Relaxed structures: Cu(111) on TeO2(100) (paratellurite structure)

The metal film is strained to fit the substrate, and the learned potential PET-MAD placed it. DFT then relaxed the substrate's upper half and the film's two nearest planes, with the rest of the film rigid.

The substrate's slab alone (32 O and 16 Te atoms), relaxed in r2SCAN+rVV10:
48
Lattice="4.7876 7.63 0 -4.7876 7.63 0 0 0 28.2576" pbc="T T F"
Te -2.52 5.615 5.5
Te 2.268 5.615 5.5
O 0.797 4.493 5.656
O 0.797 12.123 5.656
O -3.152 7.189 6.24
O 1.636 7.189 6.24
O -0.763 2.267 6.436
O -0.762 9.897 6.436
O -1.504 5.097 7.035
O -1.504 12.727 7.035
Te -0.168 3.647 7.432
Te -0.168 11.277 7.432
Te -4.69 7.699 7.74
Te 0.097 7.699 7.74
O -3.539 9.084 8.291
O 1.249 9.084 8.291
O 0.726 6.246 8.774
O 0.726 13.876 8.774
O -1.657 3.333 8.88
O -1.657 10.963 8.88
O -1.153 8.119 9.389
O 3.635 8.119 9.389
Te -2.279 9.537 9.929
Te 2.509 9.538 9.929
Te -2.542 5.705 10.098
Te 2.246 5.705 10.098
O 1.061 4.333 10.658
O 1.061 11.963 10.658
O -3.13 7.153 11.144
O 1.658 7.153 11.144
O -0.753 2.427 11.313
O -0.753 10.057 11.313
O -1.33 5.248 11.778
O -1.33 12.878 11.778
Te -0.131 3.91 12.329
Te -0.131 11.54 12.329
Te -4.622 7.468 12.583
Te 0.165 7.468 12.583
O -3.262 8.883 12.997
O 1.526 8.883 12.997
O 0.724 6.053 13.555
O 0.724 13.682 13.555
O -1.666 3.372 13.848
O -1.666 11.002 13.848
O -0.773 8.312 14.364
O 4.015 8.312 14.364
Te -2.27 9.4 14.545
Te 2.518 9.4 14.545

The strained film alone (52 Cu atoms), relaxed in r2SCAN+rVV10:
52
Lattice="4.7876 7.63 0 -4.7876 7.63 0 0 0 28.2576" pbc="T T F"
Cu -0.515 2.483 16.734
Cu -2.357 4.244 16.734
Cu 0.221 4.831 16.734
Cu 2.799 5.418 16.734
Cu -1.62 6.592 16.734
Cu 0.958 7.178 16.734
Cu 3.536 7.765 16.734
Cu -3.462 8.352 16.734
Cu -0.884 8.939 16.734
Cu 1.694 9.526 16.734
Cu -2.725 10.7 16.734
Cu -0.147 11.287 16.734
Cu 0.589 13.635 16.734
Cu 0.901 2.163 18.749
Cu -0.941 3.924 18.749
Cu 1.637 4.511 18.749
Cu -2.782 5.685 18.749
Cu -0.204 6.272 18.749
Cu 2.374 6.858 18.749
Cu -4.623 7.445 18.749
Cu -2.045 8.032 18.749
Cu 0.533 8.619 18.749
Cu 3.111 9.206 18.749
Cu -1.309 10.38 18.749
Cu 1.269 10.967 18.749
Cu -0.572 12.728 18.749
Cu -0.256 1.251 20.779
Cu 0.481 3.599 20.779
Cu -1.361 5.36 20.779
Cu 1.217 5.946 20.779
Cu 3.795 6.533 20.779
Cu -3.202 7.12 20.779
Cu -0.624 7.707 20.779
Cu 1.954 8.294 20.779
Cu -2.466 9.468 20.779
Cu 0.112 10.055 20.779
Cu 2.69 10.642 20.779
Cu -1.729 11.816 20.779
Cu 0.849 12.403 20.779
Cu -0.624 2.621 22.834
Cu 1.954 3.208 22.834
Cu -2.466 4.381 22.834
Cu 0.112 4.968 22.834
Cu 2.69 5.555 22.834
Cu -1.729 6.729 22.834
Cu 0.849 7.316 22.834
Cu 3.427 7.903 22.834
Cu -3.571 8.49 22.834
Cu -0.993 9.077 22.834
Cu 1.585 9.664 22.834
Cu -0.256 11.425 22.834
Cu 0.481 13.772 22.834
